Relaxed crystal structures

SnSe (Pnma), relaxed in HSE06+D3:
{"group": "Pnma", "cell": {"a": 11.295, "b": 4.116, "c": 4.32}, "sites": [["Sn", "4c", 0.1172, 0.25, 0.0889], ["Se", "4c", 0.8563, 0.25, 0.4838]]}

SnSe2 (P42/nmc), relaxed in HSE06+D3:
{"group": "P4_2/nmc", "origin": 1, "cell": {"a": 3.889, "c": 11.094}, "sites": [["Sn", "2a", 0, 0, 0], ["Se", "4d", 0, 0.5, 0.1463]]}

SnSe (P63mc), relaxed in HSE06+D3:
{"group": "P6_3mc", "cell": {"a": 3.968, "c": 8}, "sites": [["Sn", "2a", 0, 0, 0], ["Se", "2b", "1/3", "2/3", 0.1969]]}

SnSe2 (Pmc21), relaxed in HSE06+D3:
{"group": "Pmc2_1", "cell": {"a": 3.859, "b": 6.914, "c": 6.475}, "sites": [["Sn", "2a", 0, 0.3447, 0], ["Se", "2a", 0, 0.3067, 0.3881], ["Se", "2b", 0.5, 0.1531, 0.8499]]}

SnSe (Fm-3m), relaxed in HSE06+D3:
{"group": "Fm-3m", "cell": {"a": 5.904}, "sites": [["Sn", "4a", 0, 0, 0], ["Se", "4b", 0.5, 0.5, 0.5]]}

SnSe2 (R-3m), relaxed in HSE06+D3:
{"group": "R-3m", "cell": {"a": 3.782, "c": 18.318}, "sites": [["Sn", "3a", 0, 0, 0], ["Se", "6c", 0, 0, 0.2482]]}
